Relaxed structures: Fm-3m Co(100) on I41/amd YSi2(001)

5 cells of Co(100) on 2 of YSi2(001), with [031] along [1-10]; the film is strained by +0.9% and +0.9% in the plane and −1.0% along its normal. The learned potential PET-MAD placed the film on the substrate, for up to three pairs of terminations. DFT then relaxed up to 6 Å on each side of the interface, with the rest of the substrate held and the rest of the film rigid, and the same atoms of each slab alone.

The interface (Co35Si16Y8), relaxed in r2SCAN+rVV10:
59
Lattice="3.9527 3.9527 0 -3.9527 3.9527 0 0 0 38.4" pbc="T T F"
Si -1.973 3.947 6.831
Si 1.979 3.947 6.831
Y 0.004 1.974 7.927
Y 0.004 5.926 7.927
Si -1.973 3.949 9.119
Si 1.98 3.949 9.119
Si -1.973 1.973 10.368
Si -1.973 5.926 10.368
Y 0 3.951 11.559
Y 0 7.904 11.559
Si -1.976 1.976 12.677
Si 1.976 1.976 12.677
Si 0 1.976 13.928
Si 0 5.929 13.928
Y -1.978 3.953 15.043
Y 1.975 3.952 15.087
Si -0.003 1.974 16.261
Si -0.001 5.926 16.273
Si -0.153 3.94 17.505
Si -3.806 3.96 17.504
Y 2.01 2.229 18.543
Y 1.936 5.669 18.547
Si -0.594 3.761 19.82
Si -3.367 4.141 19.82
Co -0.004 1.975 21.187
Co -2.359 2.75 21.285
Co 3.055 3.498 21.304
Co 0.889 4.405 21.305
Co -1.602 5.153 21.285
Co -0.79 3.55 22.947
Co -3.17 4.354 22.947
Co -0.004 5.928 22.945
Co 1.535 2.746 22.971
Co 2.411 5.157 22.971
Co -0.004 1.975 24.689
Co -2.375 2.77 24.668
Co 3.158 3.554 24.67
Co 0.787 4.35 24.67
Co -1.585 5.133 24.668
Co 1.577 2.766 26.395
Co -0.794 3.556 26.395
Co -3.166 4.347 26.395
Co 2.368 5.137 26.395
Co -0.004 5.928 26.395
Co -0.004 1.975 28.128
Co -2.376 2.766 28.128
Co 3.158 3.556 28.128
Co 0.787 4.347 28.128
Co -1.585 5.137 28.128
Co 1.577 2.766 29.861
Co -0.794 3.556 29.861
Co -3.166 4.347 29.861
Co 2.368 5.137 29.861
Co -0.004 5.928 29.861
Co -0.004 1.975 31.594
Co -2.376 2.766 31.594
Co 3.158 3.556 31.594
Co 0.787 4.347 31.594
Co -1.585 5.137 31.594

The strained slab of Fm-3m Co(100) alone (Co35), relaxed in r2SCAN+rVV10:
35
Lattice="3.9527 3.9527 0 -3.9527 3.9527 0 0 0 24" pbc="T T F"
Co -0.008 1.972 6.857
Co -2.38 2.762 6.857
Co 3.154 3.553 6.857
Co 0.782 4.343 6.857
Co -1.589 5.134 6.857
Co 1.573 2.762 8.537
Co -0.799 3.553 8.537
Co -3.17 4.343 8.537
Co 2.364 5.134 8.537
Co -0.008 5.925 8.537
Co -0.008 1.972 10.275
Co -2.38 2.762 10.275
Co 3.154 3.553 10.275
Co 0.782 4.343 10.275
Co -1.589 5.134 10.275
Co 1.573 2.762 12
Co -0.799 3.553 12
Co -3.17 4.343 12
Co 2.364 5.134 12
Co -0.008 5.925 12
Co -0.008 1.972 13.733
Co -2.38 2.762 13.733
Co 3.154 3.553 13.733
Co 0.782 4.343 13.733
Co -1.589 5.134 13.733
Co 1.573 2.762 15.466
Co -0.799 3.553 15.466
Co -3.17 4.343 15.466
Co 2.364 5.134 15.466
Co -0.008 5.925 15.466
Co -0.008 1.972 17.199
Co -2.38 2.762 17.199
Co 3.154 3.553 17.199
Co 0.782 4.343 17.199
Co -1.589 5.134 17.199
